Relaxed structures from a DFT study of the reaction Al (adatom) + Ga (top layer) → Al (top layer) + Ga (adatom) (an adatom's exchange into the top layer) on clean GaP(110)

They can include metastable forms and reference structures, such as a clean host or a free molecule. Learned potentials proposed many of the starting structures, and made any amorphous part.

A slab (AlGa30H12P30, net moment 1 μB), relaxed in r2SCAN+rVV10 with the first 24 atoms held:
73
Lattice="11.5332 0 0 0 10.8736 0 0 0 22.5" pbc="T T F"
H 1.922 3.625 6
H 5.767 3.625 6
H 9.611 3.625 6
H 1.922 9.062 6
H 5.767 9.062 6
H 9.611 9.062 6
H 0 0.534 6.114
H 3.844 0.534 6.114
H 7.689 0.534 6.114
H 0 5.97 6.114
H 3.844 5.97 6.114
H 7.689 5.97 6.114
P 0 1.359 7.282
P 3.844 1.359 7.282
P 7.689 1.359 7.282
Ga 1.922 2.718 7.282
Ga 5.767 2.718 7.282
Ga 9.611 2.718 7.282
P 0 6.796 7.282
P 3.844 6.796 7.282
P 7.689 6.796 7.282
Ga 1.922 8.155 7.282
Ga 5.767 8.155 7.282
Ga 9.611 8.155 7.282
P 1.919 4.008 9.221
P 5.77 4.008 9.221
P 9.611 4.004 9.223
Ga 3.845 5.36 9.154
Ga 7.693 5.37 9.177
Ga 11.528 5.37 9.177
P 9.611 9.449 9.223
P 1.915 9.459 9.209
P 5.774 9.459 9.209
Ga 3.844 10.809 9.173
Ga 7.695 10.817 9.185
Ga 11.527 10.817 9.184
P 3.844 1.26 11.117
P 7.692 1.268 11.144
P 11.53 1.267 11.144
Ga 1.921 2.622 11.116
Ga 5.768 2.621 11.115
Ga 9.611 2.641 11.129
P 7.7 6.712 11.126
P 11.521 6.711 11.126
P 3.845 6.765 11.054
Ga 1.892 8.093 11.1
Ga 5.798 8.095 11.101
Ga 9.611 8.106 11.142
Ga 3.847 5.36 12.914
P 1.933 3.996 13.027
P 5.757 3.991 13.026
P 1.914 9.455 13.033
P 5.776 9.459 13.034
P 9.611 4.014 13.057
Ga 0.012 5.358 13.094
Ga 7.675 5.357 13.093
P 9.61 9.494 13.082
Ga 3.843 10.82 13.104
Ga 7.674 0.002 13.18
Ga 0.015 10.869 13.177
Ga 1.83 7.708 14.53
Ga 5.861 7.712 14.529
Ga 9.613 2.291 14.627
Ga 9.611 7.713 14.557
Ga 1.999 2.445 14.829
Ga 5.698 2.464 14.858
P 3.847 6.603 15.001
P 3.849 1.051 15.126
P 0.036 1.212 15.209
P 7.658 1.214 15.215
P 7.711 6.535 15.174
P 11.511 6.534 15.175
Al 3.891 4.231 15.894

A slab (AlGa30H12P30, net moment 1 μB), relaxed in r2SCAN+rVV10 with the first 24 atoms held:
73
Lattice="11.5332 0 0 0 10.8736 0 0 0 22.5" pbc="T T F"
H 1.922 3.625 6
H 5.767 3.625 6
H 9.611 3.625 6
H 1.922 9.062 6
H 5.767 9.062 6
H 9.611 9.062 6
H 0 0.534 6.114
H 3.844 0.534 6.114
H 7.689 0.534 6.114
H 0 5.97 6.114
H 3.844 5.97 6.114
H 7.689 5.97 6.114
P 0 1.359 7.282
P 3.844 1.359 7.282
P 7.689 1.359 7.282
Ga 1.922 2.718 7.282
Ga 5.767 2.718 7.282
Ga 9.611 2.718 7.282
P 0 6.796 7.282
P 3.844 6.796 7.282
P 7.689 6.796 7.282
Ga 1.922 8.155 7.282
Ga 5.767 8.155 7.282
Ga 9.611 8.155 7.282
P 1.931 4.011 9.225
P 5.76 4.009 9.224
P 9.611 4.004 9.213
Ga 0.002 5.366 9.172
Ga 3.845 5.381 9.184
Ga 7.689 5.362 9.162
P 1.927 9.441 9.225
P 5.756 9.45 9.22
P 9.613 9.47 9.198
Ga 0.019 10.811 9.177
Ga 3.836 10.815 9.182
Ga 7.675 10.807 9.174
P 0.025 1.269 11.126
P 7.664 1.26 11.123
Ga 1.936 2.646 11.129
Ga 5.752 2.634 11.122
Ga 9.609 2.582 11.074
P 0.004 6.745 11.096
P 3.841 6.724 11.136
P 7.69 6.745 11.081
Ga 5.757 8.094 11.128
Ga 9.616 8.112 11.088
P 3.843 1.243 11.156
Ga 1.93 8.107 11.159
P 9.614 3.949 12.967
P 5.757 4.019 13.045
Ga 7.714 5.324 12.955
Ga 11.502 5.36 13.001
P 9.63 9.57 12.97
P 1.919 4.033 13.059
Ga 3.836 5.406 13.117
P 1.898 9.388 13.125
P 5.796 9.416 13.101
Ga 0.059 0.011 13.16
Ga 7.682 0.011 13.164
Ga 3.819 10.76 13.153
Ga 9.625 7.861 14.446
Ga 1.911 2.279 14.594
Ga 5.77 2.269 14.582
Ga 5.67 7.642 14.611
Ga 9.599 2.559 14.963
P 7.792 6.603 15.027
P 11.398 6.567 15.088
Ga 2.002 7.982 15.091
P 3.841 1.142 15.163
P 7.697 1.185 15.197
P 11.515 1.196 15.196
P 3.841 6.461 15.238
Al 9.615 4.982 15.651

A slab (AlGa30H12P30, net moment 1 μB), relaxed in r2SCAN+rVV10 with the first 24 atoms held:
73
Lattice="11.5332 0 0 0 10.8736 0 0 0 22.5" pbc="T T F"
H 1.922 3.625 6
H 5.767 3.625 6
H 9.611 3.625 6
H 1.922 9.062 6
H 5.767 9.062 6
H 9.611 9.062 6
H 0 0.534 6.114
H 3.844 0.534 6.114
H 7.689 0.534 6.114
H 0 5.97 6.114
H 3.844 5.97 6.114
H 7.689 5.97 6.114
P 0 1.359 7.282
P 3.844 1.359 7.282
P 7.689 1.359 7.282
Ga 1.922 2.718 7.282
Ga 5.767 2.718 7.282
Ga 9.611 2.718 7.282
P 0 6.796 7.282
P 3.844 6.796 7.282
P 7.689 6.796 7.282
Ga 1.922 8.155 7.282
Ga 5.767 8.155 7.282
Ga 9.611 8.155 7.282
P 1.926 4.01 9.223
P 5.763 4.01 9.223
P 9.611 4.007 9.209
Ga 3.844 5.376 9.18
Ga 7.69 5.367 9.168
Ga 11.532 5.367 9.168
P 1.927 9.45 9.219
P 5.762 9.45 9.219
P 9.611 9.463 9.206
Ga 0.008 10.813 9.18
Ga 3.844 10.815 9.181
Ga 7.681 10.813 9.18
P 0.009 1.27 11.127
P 3.844 1.254 11.146
P 7.68 1.27 11.127
Ga 1.928 2.637 11.122
Ga 5.761 2.637 11.122
Ga 9.611 2.621 11.094
P 0 6.732 11.1
P 3.844 6.72 11.131
P 7.689 6.731 11.1
Ga 1.923 8.093 11.123
Ga 5.766 8.092 11.123
Ga 9.611 8.103 11.099
P 9.611 3.979 12.988
Ga 7.717 5.35 13.024
Ga 11.505 5.35 13.024
P 9.611 9.522 13.01
P 1.918 4.017 13.05
P 5.771 4.017 13.05
Ga 3.845 5.364 13.093
P 1.895 9.444 13.075
P 5.794 9.444 13.075
Ga 3.845 10.789 13.144
Ga 7.692 0.014 13.163
Ga 11.53 0.014 13.163
Ga 9.611 7.789 14.495
Ga 1.911 2.267 14.59
Ga 5.778 2.267 14.59
Ga 1.945 7.679 14.582
Ga 5.744 7.678 14.581
Al 9.611 2.592 14.9
P 7.753 6.562 15.097
P 11.47 6.562 15.096
P 3.844 1.142 15.168
P 7.711 1.198 15.192
P 11.511 1.198 15.192
P 3.845 6.514 15.192
Ga 9.611 4.902 16.438
